Relaxed point defects in Be3MgTe4 (Pmn21)

Each is one defect in a periodic cell, named by the atoms that it adds and removes. Nearby atoms may have rearranged, and its site needn't be the most stable one. Unless it was free, the lattice is the bulk crystal's, which may come from another functional.

Sb in place of one Te atom (Be18Mg6SbTe23, charge +1), loosely relaxed in r2SCAN:
48
Lattice="0 7.1553 -6.8011 8.2839 0 -6.8011 -8.2839 -7.1553 -6.8011" pbc="T T T"
Mg 0.054 -1.094 -17.054
Be 2.262 2.117 -17.149
Te -2.224 -2.381 -16.09
Sb 0.102 1.742 -15.936
Be -0.014 -5.869 -13.619
Be -2.088 -2.39 -13.613
Be 2.023 -2.41 -13.59
Mg -4.088 1.143 -13.641
Mg 4.134 1.175 -13.585
Be 6.172 4.743 -13.557
Be 0.033 1.352 -13.525
Te -0.024 -1.115 -13.006
Te -1.892 -4.654 -12.672
Te -4.154 -1.43 -12.651
Te 4.087 5.715 -12.667
Te -1.912 2.475 -12.618
Te 1.944 2.448 -12.541
Be 4.268 -1.193 -10.267
Be -6.184 -4.722 -10.201
Be -2.022 -4.711 -10.209
Be -4.142 -1.316 -10.197
Mg -0.044 -1.164 -10.23
Be -2.015 2.392 -10.18
Be 6.266 2.462 -10.198
Be 4.111 5.912 -10.205
Be 2.11 2.423 -10.107
Te -4.109 -5.987 -9.598
Te -4.022 1.071 -9.55
Te 4.159 1.136 -9.507
Te 1.952 -2.848 -9.184
Te -2.261 -2.463 -9.245
Te -6.087 -2.445 -9.248
Te 0.041 1.409 -9.213
Te -2.308 4.649 -9.231
Te 2.206 4.702 -9.226
Be -2.078 -2.427 -6.771
Be 0.001 1.263 -6.753
Be 2.044 4.754 -6.773
Be 1.983 -2.488 -6.708
Mg 4.148 1.175 -6.735
Te -0.04 6.034 -6.18
Te -0.038 -1.153 -6.135
Te -6.333 -4.718 -5.932
Te -4.169 -1.435 -5.854
Te 1.907 2.492 -5.852
Te -1.916 2.47 -5.843
Mg -0.047 -1.175 -3.37
Te 0.012 1.439 -2.467

Sb in place of one Te atom (Be18Mg6SbTe23, charge +3), relaxed in r2SCAN:
48
Lattice="0 7.1553 -6.8011 8.2839 0 -6.8011 -8.2839 -7.1553 -6.8011" pbc="T T T"
Mg -0.018 -1.129 -17.06
Be 2.176 2.356 -17.08
Te -2.265 -2.392 -16.06
Sb -0.01 1.73 -15.905
Be -0.008 -5.894 -13.635
Be -2.059 -2.377 -13.615
Be 2.07 -2.38 -13.589
Mg -4.119 1.171 -13.584
Be 6.172 4.74 -13.555
Mg 4.134 1.17 -13.534
Be -0.001 1.38 -13.508
Te 0.004 -1.098 -13.018
Te -1.914 -4.657 -12.696
Te 1.906 -4.658 -12.677
Te -4.128 -1.427 -12.645
Te 1.936 2.506 -12.573
Te 4.122 5.739 -12.633
Te -1.925 2.478 -12.548
Be -2.2 -4.826 -10.324
Be -6.248 -4.669 -10.211
Be -4.142 -1.26 -10.243
Be 4.208 -1.218 -10.225
Mg 0.049 -1.123 -10.232
Be 6.233 2.475 -10.195
Be 4.076 5.929 -10.202
Be -2.036 2.446 -10.119
Be 2.097 2.45 -10.133
Te -4.189 -5.994 -9.552
Te -4.088 1.084 -9.507
Te 4.136 1.145 -9.536
Te -2.102 -2.621 -9.21
Te 2.217 -2.589 -9.211
Te -6.03 -2.409 -9.239
Te 0.016 1.429 -9.206
Te -2.268 4.692 -9.207
Te 2.205 4.696 -9.204
Be -0.018 1.242 -6.764
Mg 4.109 1.161 -6.785
Be 2.061 4.737 -6.768
Be -2.033 -2.453 -6.726
Be 2.034 -2.428 -6.739
Te -0.021 6.04 -6.166
Te -0.006 -1.144 -6.138
Te -4.114 -1.442 -5.845
Te -1.898 2.492 -5.821
Te 1.889 2.502 -5.835
Mg -0.016 -1.141 -3.384
Te -0.004 1.463 -2.456

Sb in place of one Te atom (Be18Mg6SbTe23, charge +2, atomic moments summing to 0.6 μB), loosely relaxed in r2SCAN:
48
Lattice="0 7.1553 -6.8011 8.2839 0 -6.8011 -8.2839 -7.1553 -6.8011" pbc="T T T"
Be 2.305 2.167 -17.228
Mg 0.058 -1.072 -17.053
Te -2.194 -2.366 -16.082
Sb 0.09 1.831 -15.888
Be -0.004 -5.889 -13.642
Be -2.052 -2.376 -13.619
Be 2.032 -2.386 -13.586
Mg -4.08 1.132 -13.629
Mg 4.138 1.184 -13.557
Be 0.017 1.368 -13.472
Be 6.185 4.753 -13.542
Te -0.012 -1.098 -12.992
Te -1.886 -4.648 -12.682
Te -4.143 -1.445 -12.663
Te 4.091 5.708 -12.67
Te -1.931 2.487 -12.592
Te 1.937 2.446 -12.518
Be -2.134 -4.692 -10.276
Be 4.477 -1.053 -10.336
Be -6.215 -4.716 -10.206
Be -4.164 -1.307 -10.243
Mg -0.056 -1.14 -10.23
Be -2.034 2.406 -10.163
Be 6.272 2.489 -10.204
Be 4.111 5.897 -10.213
Be 2.095 2.423 -10.095
Te -4.106 -6.004 -9.586
Te -4.056 1.042 -9.537
Te 4.173 1.174 -9.5
Te -2.256 -2.495 -9.226
Te -6.059 -2.444 -9.244
Te 0.018 1.411 -9.207
Te -2.302 4.662 -9.216
Te 2.219 4.698 -9.222
Te 1.823 -2.95 -9.137
Be -0.001 1.264 -6.75
Be 2.057 4.736 -6.781
Be 1.971 -2.493 -6.652
Be -2.067 -2.421 -6.743
Mg 4.145 1.159 -6.734
Te -0.019 6.046 -6.175
Te -0.038 -1.144 -6.122
Te -6.34 -4.7 -5.963
Te -4.157 -1.421 -5.857
Te -1.91 2.48 -5.843
Te 1.908 2.484 -5.844
Mg -0.03 -1.179 -3.363
Te 0.002 1.434 -2.474

Sb in place of one Te atom (Be18Mg6SbTe23, atomic moments summing to 0.5 μB), relaxed in r2SCAN:
48
Lattice="0 7.1553 -6.8011 8.2839 0 -6.8011 -8.2839 -7.1553 -6.8011" pbc="T T T"
Mg 0.009 -1.201 -16.959
Be 2.091 2.408 -16.981
Te -2.251 -2.482 -16.089
Te 0.01 1.404 -16.004
Be -0.009 -5.871 -13.573
Be -2.064 -2.383 -13.624
Be 2.087 -2.363 -13.643
Mg 4.151 1.146 -13.596
Mg -4.159 1.166 -13.591
Be 6.22 4.742 -13.573
Be 0.022 1.353 -13.544
Sb 0 -1.23 -13.019
Te -4.152 -1.433 -12.664
Te 4.146 5.735 -12.652
Te -1.917 -4.677 -12.631
Te 1.897 -4.651 -12.646
Te -1.921 2.456 -12.628
Te 1.942 2.485 -12.635
Be -6.185 -4.753 -10.198
Be -2.074 -4.742 -10.169
Be -4.123 -1.283 -10.209
Be 4.138 -1.285 -10.184
Mg 0.01 -1.107 -10.246
Be -2.066 2.422 -10.159
Be 2.094 2.421 -10.163
Be 6.208 2.404 -10.188
Be 4.132 5.878 -10.189
Te -4.132 -6.02 -9.558
Te -4.13 1.136 -9.559
Te 4.146 1.13 -9.558
Te -6.018 -2.493 -9.287
Te -2.198 -2.456 -9.258
Te 2.215 -2.476 -9.253
Te 0.009 1.447 -9.228
Te -2.23 4.699 -9.244
Te 2.219 4.686 -9.233
Be -2.038 -2.41 -6.793
Be 2.071 -2.4 -6.794
Mg 4.143 1.175 -6.795
Be -0.003 1.27 -6.775
Be 2.042 4.749 -6.766
Te 0.007 -1.149 -6.148
Te -0.018 6.024 -6.133
Te -4.105 -1.445 -5.851
Te 1.909 2.471 -5.857
Te -1.914 2.461 -5.846
Mg 0.003 -1.156 -3.38
Te 0.007 1.439 -2.438

Sb in place of one Te atom (Be36Mg12SbTe47, charge -1), relaxed in r2SCAN:
96
Lattice="8.2839 7.1553 -6.8011 -8.2839 7.1553 -6.8011 0 14.3106 6.8011" pbc="T T T"
Mg -0.001 13.259 -10.161
Mg -0.001 20.272 -10.175
Te -2.216 11.838 -9.255
Te 2.215 11.837 -9.254
Te 0 22.896 -9.259
Sb 0 15.784 -9.232
Mg -4.155 8.335 -6.781
Mg 4.15 8.334 -6.781
Be -0.002 8.446 -6.781
Be -6.219 11.899 -6.779
Be -2.052 11.91 -6.787
Be 2.048 11.909 -6.786
Be 6.215 11.901 -6.78
Mg -4.115 15.484 -6.808
Mg 4.11 15.483 -6.808
Be -0.003 15.612 -6.832
Be 2.061 19.05 -6.788
Be -2.067 19.051 -6.789
Be -0.003 22.75 -6.786
Te -0.003 20.349 -6.156
Te -0.001 27.493 -6.159
Te -0.003 13.191 -6.147
Te -6.373 9.646 -5.851
Te 6.368 9.646 -5.853
Te -1.913 9.637 -5.848
Te 1.91 9.638 -5.847
Te -4.138 12.891 -5.849
Te 4.135 12.89 -5.848
Te -1.916 16.8 -5.826
Te 1.911 16.799 -5.827
Te -1.917 23.948 -5.847
Te 1.913 23.946 -5.847
Be -4.152 5.887 -3.368
Be 4.15 5.887 -3.368
Mg -0.001 6.009 -3.378
Be -6.261 9.548 -3.354
Be 6.262 9.548 -3.357
Be -2.086 9.566 -3.375
Be 2.085 9.565 -3.375
Be -4.141 13.048 -3.373
Be 4.138 13.049 -3.373
Mg -0.001 13.156 -3.395
Be -6.202 16.724 -3.383
Be -2.083 16.745 -3.381
Be 2.083 16.745 -3.381
Be 6.202 16.723 -3.383
Be -4.145 20.19 -3.379
Be 4.143 20.19 -3.379
Mg -0.001 20.317 -3.393
Be -2.086 23.893 -3.374
Be 2.087 23.892 -3.374
Te -4.133 8.293 -2.763
Te 4.132 8.293 -2.764
Te -4.145 22.592 -2.754
Te 4.144 22.592 -2.754
Te -4.135 15.456 -2.75
Te 4.134 15.457 -2.748
Te -2.226 4.689 -2.451
Te 2.225 4.687 -2.45
Te -0.002 8.606 -2.444
Te -6.033 11.849 -2.447
Te -2.225 11.842 -2.442
Te 2.224 11.841 -2.441
Te 6.03 11.849 -2.448
Te -0.001 15.76 -2.44
Te -6.056 18.989 -2.449
Te -2.226 19.009 -2.437
Te 2.225 19.007 -2.436
Te 6.054 18.99 -2.45
Te -0.001 22.91 -2.45
Be -0.002 1.287 0.032
Be -0.003 8.434 0.024
Be -2.064 11.898 0.025
Be 2.058 11.898 0.025
Mg -4.147 15.472 0.014
Mg 4.144 15.472 0.015
Be -0.004 15.597 0.023
Be -6.234 19.061 0.022
Be -2.068 19.072 0.029
Be 2.065 19.069 0.03
Be 6.231 19.063 0.021
Te -0.002 6.033 0.651
Te -0.003 13.189 0.658
Te -0.001 20.351 0.655
Te -1.925 9.627 0.95
Te 1.919 9.627 0.951
Te -4.141 12.881 0.957
Te 4.138 12.88 0.957
Te -1.92 16.798 0.951
Te 1.916 16.795 0.951
Te -4.15 20.042 0.956
Te 4.149 20.041 0.956
Mg -0.001 13.161 3.427
Be -2.081 16.732 3.423
Be 2.081 16.731 3.423
Te 0 15.757 4.353
